Relaxed structures: amorphous In65Zn18Ga11Sn6 oxide

A learned potential made each cell by melting and quenching, and DFT then relaxed it at 0 K.

A cell of the glass, with its volume free (Ga5In27O59Sn2Zn7), relaxed in r2SCAN+rVV10:
100
Lattice="10.8856 0 0 0 10.8856 0 0 0 10.8856" pbc="T T T"
O 8.53 6.494 0.016
Ga 1.262 6.348 0.129
O 3.094 6.82 0.063
In 5.76 2.059 0.283
In 4.682 5.13 0.279
O 9.91 3.433 0.366
O 9.963 0.04 0.485
In 7.977 4.464 0.483
In 2.505 3.026 0.586
O 0.255 7.937 0.812
O 3.897 9.436 0.753
In 6.062 9.862 0.9
O 5.584 6.984 0.968
O 6.131 3.902 1.359
In 2.946 0.257 1.716
O 6.844 0.686 1.662
O 0.705 5.563 1.706
Ga 4.032 7.827 1.674
O 4.164 1.977 1.757
In 9.574 6.999 1.914
O 3.405 4.701 2.055
O 1.166 2.453 2.156
Sn 10.567 3.835 2.289
O 8.885 5.006 2.397
O 1.169 10.236 2.402
O 2.619 7.486 2.784
O 8.138 8.156 2.844
O 5.27 8.795 2.948
Ga 2.144 5.621 3.142
In 4.948 3.406 3.151
O 9.496 2.397 3.257
In 0.246 0.981 3.393
In 7.951 0.965 3.351
Ga 1.289 8.691 3.375
O 10.739 7.574 3.731
In 6.509 7.236 3.772
O 3.384 0.354 3.896
O 0.77 4.486 3.946
O 6.029 5.245 3.961
O 6.649 2.498 4.065
O 9.611 10.703 4.249
In 5.097 10.317 4.432
In 7.929 3.981 4.647
In 9.196 8.73 4.688
O 3.795 3.558 4.914
O 6.996 10.761 4.883
O 2.349 6.169 5.029
O 9.071 5.57 5.133
O 1.679 9.22 5.136
O 0.998 1.763 5.267
Zn 1.925 3.534 5.325
In 0.172 5.956 5.455
O 7.478 7.996 5.524
O 5.062 7.238 5.722
In 4.853 5.114 5.832
In 3.166 7.952 5.813
In 2.427 0.297 5.868
O 8.721 2.553 6.185
O 4.175 9.943 6.356
Zn 8.003 6.361 6.51
In 7.413 0.994 6.626
O 6.815 4.758 6.553
O 10.255 7.593 6.619
O 0.911 4.436 6.824
In 10.474 1.71 6.946
Zn 6.122 8.326 7.051
O 0.844 10.856 7.287
O 6.695 10.113 7.609
O 5.936 2.137 7.695
O 3.937 4.822 7.691
O 2.446 7.685 7.75
In 0.597 8.858 7.738
O 3.204 1.303 7.763
In 4.951 0.192 8.208
O 8.881 0.686 8.216
Zn 4.115 2.995 8.213
In 2.085 5.513 8.16
O 7.618 7.337 8.2
In 7.279 3.794 8.309
O 9.184 4.722 8.643
O 0.199 2.167 8.897
O 5.143 8.119 8.941
Zn 8.161 9.841 8.912
In 9.504 6.786 8.953
Zn 1.694 0.775 9.053
O 9.878 8.904 9.175
O 0.638 6.628 9.261
Zn 10.794 4.004 9.456
In 3.277 8.494 9.649
O 1.546 9.607 9.632
O 6.364 5.242 9.791
Sn 6.669 7.235 10.02
O 7.58 2.673 10.12
O 5.363 0.273 10.2
In 9.414 1.557 10.155
O 4.246 3.314 10.17
O 1.679 4.527 10.167
O 7.417 9.01 10.554
Ga 10.854 9.486 10.739
O 2.251 1.093 10.831

A cell of the glass, with its volume free (Ga4In26O59Sn3Zn8), relaxed in r2SCAN+rVV10:
100
Lattice="10.9223 0 0 0 10.9223 0 0 0 10.9223" pbc="T T T"
O 1.989 2.687 0.173
O 0.771 7.853 0.196
O 7.714 3.705 0.318
In 7.459 10.439 0.294
Ga 3.058 4.341 0.354
Zn 9.876 8.521 0.428
O 1.234 0.05 0.468
O 6.416 6.329 0.581
In 4.949 7.868 0.741
O 4.805 3.927 0.84
In 8.497 5.859 1.327
O 6.619 1.348 1.379
O 3.625 0.889 1.523
Zn 0.54 3.309 1.516
O 1.758 5.034 1.587
Ga 0.967 6.741 1.624
O 8.693 9.34 1.644
O 9.38 1.356 1.733
O 6.005 9.364 1.829
Ga 8.138 2.717 1.984
O 9.585 4.113 2.093
In 5.257 0.21 2.542
In 5.634 5.189 2.49
O 10.188 6.733 2.457
O 4.268 6.841 2.526
In 1.937 0.175 2.564
Zn 7.434 8.45 2.766
O 1.082 2.084 3.049
O 7.34 6.454 2.964
O 6.861 3.501 3.13
O 1.667 7.53 3.142
O 0.244 10.26 3.445
Zn 10.246 1.049 3.586
Zn 3.523 8.261 3.619
O 3.617 10.13 3.619
O 4.197 4.278 3.815
In 2.674 5.672 3.882
In 10.511 8.35 3.851
In 10.069 4.393 4.058
O 6.086 0.55 4.473
O 9.332 2.484 4.53
O 8.404 8.547 4.5
In 5.5 2.781 4.583
O 1.141 4.513 4.738
Zn 7.846 6.645 4.833
O 3.708 1.627 4.942
In 1.878 2.578 5.054
O 3.177 7.213 5.293
O 9.084 5.353 5.538
O 5.528 8.876 5.504
Sn 4.441 10.69 5.508
O 6.309 5.767 5.556
O 0.027 7.62 5.747
O 0.471 1.208 5.83
In 7.399 9.709 5.945
O 2.714 10.087 6.265
In 4.933 7.021 6.459
In 9.711 2.222 6.588
O 5.792 2.885 6.623
In 1.79 8.232 6.629
O 8.481 0.382 6.788
In 10.383 5.983 7.045
In 6.973 4.686 7.188
O 3.883 5.244 7.242
O 5.485 10.888 7.32
In 1.603 0.456 7.448
O 2.368 2.465 7.358
O 8.373 8.627 7.527
O 10.663 3.95 7.63
Zn 6.884 1.38 7.776
O 8.156 2.949 7.776
In 4.191 3.24 7.986
O 3.582 8.076 8.037
O 1.166 6.679 8.067
O 0.713 9.468 8.145
In 9.657 10.155 8.126
O 8.609 5.681 8.273
O 6.027 6.555 8.287
O 10.804 1.199 8.649
Sn 2.965 6.226 8.715
In 4.669 9.789 8.937
In 1.045 3.11 8.987
O 5.978 3.921 9.097
In 7.678 7.493 9.131
O 2.797 0.05 9.155
In 8.929 3.964 9.429
O 2.645 4.362 9.41
O 7.154 1.114 9.74
O 4.402 1.901 9.756
Zn 5.586 5.548 9.991
O 6.378 9.02 9.972
In 1.722 9.326 10.075
O 9.404 10.15 10.177
O 10.469 3.178 10.535
O 3.757 6.273 10.57
O 9.056 6.918 10.586
Ga 2.972 1.13 10.743
Sn 6.04 2.566 10.698
In 10.352 1.011 10.83
O 3.689 9.211 10.772

A cell of the glass, with its volume free (Ga5In27O59Sn2Zn7), relaxed in r2SCAN+rVV10:
100
Lattice="10.8881 0 0 0 10.8881 0 0 0 10.8881" pbc="T T T"
In 0.123 1.527 0.08
O 9.125 5.678 0.096
O 4.376 10.698 0.271
O 5.62 2.318 0.389
In 5.322 8.749 0.52
O 2.225 1.845 0.63
Ga 5.232 4.119 0.553
O 3.397 4.441 0.56
Zn 9.013 7.576 0.649
In 7.693 1.583 0.751
O 0.108 3.539 0.752
O 9.482 0.45 0.948
O 7.113 7.684 0.931
In 2.383 10.532 1.004
Ga 4.803 1.152 1.74
Zn 9.314 4.439 1.667
O 2.554 8.571 1.927
O 6.47 0.387 2.034
In 2.178 3.497 1.979
In 0.997 7.292 2.099
O 5.824 4.878 2.162
O 10.044 8.34 2.186
O 8.427 2.874 2.254
O 0.946 0.154 2.393
O 1.018 5.268 2.411
O 5.259 8.566 2.607
In 6.751 6.666 2.749
O 4.222 2.658 2.753
O 3.624 0.07 2.887
In 9.946 10.416 2.85
O 8.753 5.804 2.978
Ga 3.578 9.094 3.392
In 6.549 9.964 3.606
O 1.622 3.009 3.928
Sn 5.298 3.873 3.929
In 8.806 2.175 4.124
In 9.469 7.399 4.091
O 8.278 0.082 4.167
In 1.732 0.852 4.233
O 7.45 8.142 4.208
In 0.391 4.848 4.357
O 3.592 4.881 4.479
O 0.658 6.929 4.483
O 10.544 1.04 4.559
O 6.91 2.854 4.829
O 6.323 5.481 4.803
O 3.889 7.904 4.775
O 10.259 9.185 4.863
O 2.436 9.926 5.064
O 9.587 3.887 5.249
O 5.452 10.406 5.342
Ga 2.734 3.413 5.472
Zn 4.561 6.265 5.559
Ga 7.817 4.626 5.717
Zn 5.762 1.344 5.786
O 4.495 2.871 5.792
O 8.713 6.37 5.919
In 1.044 8.507 5.953
In 9.682 10.724 6.142
O 1.779 1.899 6.308
O 1.39 4.557 6.281
In 7.376 7.963 6.329
Sn 4.062 9.244 6.33
O 5.437 7.813 6.87
O 9.351 1.698 7.001
In 0.008 3.1 7.184
O 8.225 9.627 7.18
O 2.685 8.017 7.257
O 7.239 4.09 7.443
O 0.497 10.09 7.413
O 4.261 5.468 7.458
In 2.181 6.022 7.576
O 6.082 1.581 7.679
Zn 9.522 6.444 7.671
O 0.339 7.236 7.734
In 5.105 3.544 7.849
O 3.778 10.537 7.81
In 1.982 0.675 8.081
In 7.951 1.945 8.416
O 9.943 4.66 8.374
O 7.639 6.921 8.465
O 3.775 2.18 8.824
In 5.436 6.9 8.795
O 0.756 2.183 9.002
In 0.579 8.729 9.245
In 7.89 9.34 9.23
In 5.14 0.434 9.256
O 1.968 4.894 9.282
In 7.91 4.908 9.412
O 5.863 9.083 9.368
O 7.327 0.418 9.792
O 5.809 4.821 9.772
Zn 2.567 3.087 9.952
O 9.583 8.642 10.023
O 1.386 10.468 10.044
O 8.404 2.974 10.127
In 0.092 5.072 10.201
O 4.21 7.29 10.399
Zn 2.797 6.146 10.71
O 1.009 7.022 10.797

A cell of the glass, with its volume free (Ga4In26O58Sn3Zn7), relaxed in r2SCAN+rVV10:
98
Lattice="10.8331 0 0 0 10.8331 0 0 0 10.8331" pbc="T T T"
Zn 8.74 5.319 0.097
O 2.094 7.697 0.498
O 9.715 3.608 0.702
In 7.169 0.129 0.768
Zn 0.957 3.391 0.846
Ga 4.171 1.614 0.914
O 6.833 3.01 0.945
O 4.087 5.677 0.897
O 3.236 10.743 0.935
O 7.227 6.136 1.004
O 10.02 6.584 1.274
O 10.38 9.919 1.341
In 1.304 0.239 1.547
In 5.698 4.648 1.626
O 6.587 8.87 1.801
Sn 4.594 9.463 1.763
In 2.54 6.398 2.146
O 5.425 0.474 2.163
In 8.42 2.752 2.222
Zn 10.498 8.193 2.214
O 4.48 2.881 2.316
O 1.288 4.637 2.341
O 8.399 0.721 2.354
O 1.697 1.863 2.791
Zn 10.328 5.309 2.776
O 3.596 8.288 2.957
In 7.453 7.395 3.175
O 6.348 5.465 3.454
O 0.973 7.282 3.502
O 1.098 10.116 3.474
In 2.697 3.573 3.572
O 9.506 3.683 3.648
In 9.771 10.612 3.601
Ga 5.374 1.73 3.695
O 9.166 8.671 3.716
O 3.455 5.457 3.772
O 8.931 6.111 4.028
O 6.934 2.677 4.274
Sn 2.164 8.636 4.48
Zn 7.695 4.583 4.661
In 1.858 0.997 4.758
O 3.94 2.234 4.819
O 6.172 7.925 4.777
O 6.015 0.328 4.895
In 4.984 6.183 4.913
O 10.536 0.993 5.127
O 3.173 10.272 5.134
In 10.074 7.319 5.269
O 1.615 3.03 5.474
In 10.394 3.269 5.469
In 5.043 9.442 5.618
O 3.54 7.696 5.73
O 0.711 8.679 5.89
Sn 7.132 1.523 6.072
O 10.36 5.216 6.407
O 7.032 5.25 6.421
O 8.766 2.548 6.563
O 4.256 5.068 6.574
In 3.818 2.919 6.816
O 8.141 10.777 6.896
Zn 9.854 0.865 7.032
O 8.996 7.757 6.975
Zn 3.015 6.574 7.217
O 5.831 2.164 7.45
O 5.614 9.511 7.613
In 8.616 5.77 7.67
O 3.172 1.124 7.828
In 0.913 8.968 7.916
In 7.64 9 7.891
In 5.704 5.497 8.084
O 2.492 3.741 8.225
In 0.681 4.836 8.209
O 1.388 6.857 8.181
O 0.257 0.15 8.274
O 10.719 2.878 8.503
O 7.006 7.022 8.764
In 4.391 10.624 8.83
O 2.783 9.284 8.87
O 3.99 6.497 8.972
In 1.633 1.784 9.055
O 8.045 3.985 9.179
O 9.826 5.756 9.327
In 6.567 2.552 9.488
O 5.26 4.119 9.54
O 10.468 8.65 9.514
Ga 9.434 2.876 9.81
Ga 3.324 7.895 9.961
O 8.427 1.287 10.078
In 3.325 4.594 10.065
O 7.77 9.531 10.077
In 9.917 10.515 10.152
O 5.428 0.931 10.346
O 1.298 4.933 10.37
In 0.379 6.913 10.376
In 6.731 7.773 10.699
O 4.831 8.764 10.684
O 0.444 1.357 10.801
O 2.873 2.575 10.802

A cell of the glass, with its volume free (Ga5In27O60Sn2Zn8), relaxed in r2SCAN+rVV10:
102
Lattice="10.9663 0 0 0 10.9663 0 0 0 10.9663" pbc="T T T"
Ga 2.086 3.9 0.144
In 4.674 8.791 0.274
O 9.55 6.032 0.376
O 7.915 8.558 0.494
In 2.683 0.315 0.639
O 7.74 0.644 0.945
O 3.554 4.798 0.917
O 5.516 2.256 1.026
Zn 2.297 7.684 0.969
In 9.867 7.949 1.289
O 8.472 3.583 1.462
O 0.86 4.095 1.479
In 0.039 2.22 1.654
In 7.708 5.556 1.681
O 5.421 9.944 1.837
O 0.809 7.201 1.93
O 4.116 7.384 1.894
O 2.543 9.533 1.862
In 7.478 9.768 2.041
O 1.766 1.289 2.202
Ga 7.932 1.999 2.221
Ga 4.169 5.628 2.49
O 10.195 9.568 2.601
Zn 4.991 1.608 2.809
O 5.899 5.077 2.778
O 8.549 7.039 2.811
In 0.866 5.436 3.031
O 9.652 1.687 3.13
In 4.205 9.147 3.349
In 0.989 8.89 3.494
O 6.795 2.093 3.595
O 2.844 5.401 3.839
O 10.19 4.492 3.912
O 7.695 10.388 3.91
Zn 2.11 0.899 4.042
O 4.028 0.221 4.083
Zn 9.628 10.688 4.089
O 4.362 2.776 4.264
In 6.249 3.874 4.548
O 0.44 7.034 4.528
O 5.658 8.124 4.48
In 9.317 6.459 4.635
O 2.719 8.489 4.69
O 0.763 10.632 4.776
O 1.199 2.506 4.906
Sn 10.164 2.734 4.855
O 7.754 5.125 5.26
In 2.929 3.747 5.395
In 7.237 9.115 5.462
Zn 2.04 6.662 5.563
O 9.206 8.528 5.575
O 9.443 0.959 5.707
In 4.964 1.086 5.803
O 4.842 4.869 5.917
In 5.075 6.868 5.992
O 6.551 2.485 6.419
Zn 2.681 9.268 6.5
O 9.962 5.972 6.606
O 6.515 10.75 6.591
In 0.188 0.247 6.74
O 9.66 3.261 6.742
O 1.88 5.013 6.701
O 3.7 2.441 6.96
Ga 8.592 4.795 6.95
O 3.308 7.404 7.041
O 6.429 7.915 7.152
In 10.324 7.91 7.205
O 3.822 10.639 7.322
In 7.988 1.214 7.447
O 0.914 9.351 7.379
In 5.371 3.724 7.697
O 0.993 1.823 7.932
In 0.506 3.928 7.864
O 7.14 4.868 8.011
In 5.473 9.61 8.162
O 9.617 0.01 8.331
In 3.058 1.345 8.7
In 2.762 6.276 8.753
O 0.621 7.068 8.774
O 8.787 7.552 8.818
O 9.773 4.68 8.92
O 4.637 5.271 9.027
In 6.758 6.566 9.071
O 6.993 10.616 9.233
O 5.023 2.355 9.31
O 7.639 2.198 9.363
O 1.676 4.647 9.501
Zn 1.231 8.977 9.463
Zn 0.037 0.88 9.551
O 5.631 8.137 9.626
Ga 10.104 6.376 9.651
In 8.717 9.538 9.752
O 1.715 10.861 9.767
O 2.873 7.961 10.154
In 8.771 3.597 10.361
O 4.484 10.823 10.37
Sn 6.235 1.078 10.473
O 2.65 2.233 10.635
O 10.566 9.057 10.563
O 10.356 2.198 10.705
In 5.104 3.994 10.774
O 6.885 5.154 10.761

A cell of the glass, with its volume free (Ga4In26O58Sn3Zn7), relaxed in r2SCAN+rVV10:
98
Lattice="10.7843 0 0 0 10.7843 0 0 0 10.7843" pbc="T T T"
O 5.386 3.016 -0.001
O 10.585 3.45 0.395
O 1.612 1.254 0.521
O 6.412 9.053 0.461
In 2.318 10.029 0.528
O 4.304 0.28 0.592
In 3.461 2.436 0.626
In 8.312 10.156 0.563
In 8.724 4.384 0.737
In 0.818 5.35 0.736
O 7.662 6.194 0.8
Ga 6.297 1.771 1.055
In 3.714 6.744 1.073
O 9.398 8.655 1.676
O 7.543 3.043 1.827
O 2.161 3.719 1.783
O 9.804 0.668 2.007
O 9.907 5.715 2.116
O 7.045 0.401 2.191
In 0.599 2.257 2.174
In 5.403 9.824 2.209
O 1.846 6.396 2.295
O 4.823 2.217 2.412
O 4.594 5.494 2.443
O 1.418 9.618 2.36
Sn 8.374 7.088 2.47
O 4.132 8.157 2.681
Ga 10.422 9.829 2.708
In 5.904 3.977 2.921
O 6.953 8.398 3.203
O 7.084 5.722 3.342
In 8.421 1.708 3.441
In 2.806 4.829 3.487
O 9.994 3.109 3.568
Zn 0.299 6.242 3.619
O 4.102 10.615 3.633
In 2.635 9.004 3.922
Ga 3.852 1.672 4.026
O 1.962 1.875 3.974
In 5.39 7.077 4.048
O 9.766 9.687 4.381
O 4.228 3.624 4.498
O 9.231 6.824 4.493
O 7.085 3.266 4.598
Zn 7.42 9.607 4.652
O 1.053 7.749 4.772
O 1.166 4.937 4.972
O 3.603 6.319 4.98
O 7.659 0.65 5.076
In 8.011 5.118 5.095
O 5.599 8.778 5.519
Zn 1.425 0.849 5.565
In 10.768 3.348 5.565
Sn 10.097 8.253 5.749
O 2.474 10.007 5.741
O 4.481 1.362 5.845
O 10.37 1.381 5.778
O 6.249 6.008 5.878
Zn 4.452 10.197 6.106
In 6.421 2.038 6.152
In 4.598 4.735 6.223
In 1.893 6.526 6.327
O 8.288 8.973 6.404
O 9.092 4.213 6.543
In 9.164 0.222 6.986
In 6.76 7.731 6.981
O 10.574 6.778 7.204
O 10.693 9.508 7.264
O 1.769 1.28 7.569
O 5.349 3.343 7.613
O 3.225 5.426 7.586
O 7.436 1.193 7.697
O 2.448 7.974 7.712
Zn 3.708 1.884 7.858
In 1.995 9.981 7.877
O 0.414 3.959 8.183
O 7.899 6.407 8.239
O 4.122 10.713 8.173
Sn 9.537 5.182 8.282
O 5.651 8.301 8.592
Zn 2.151 4.565 8.916
In 3.813 7.114 8.943
O 9.754 1.149 8.992
In 10.438 8.171 9.091
Ga 8.133 1.991 9.195
In 0.762 2.08 9.38
O 2.828 2.846 9.43
Zn 5.784 4.231 9.367
O 8.135 3.848 9.455
O 8.596 8.897 9.662
O 1.046 9.566 9.755
In 5.257 10.053 9.758
O 10.272 6.169 9.93
O 5.268 6.003 10.004
In 7.055 7.338 10.006
O 2.44 5.911 10.309
O 7.17 0.905 10.375
O 3.655 8.489 10.631
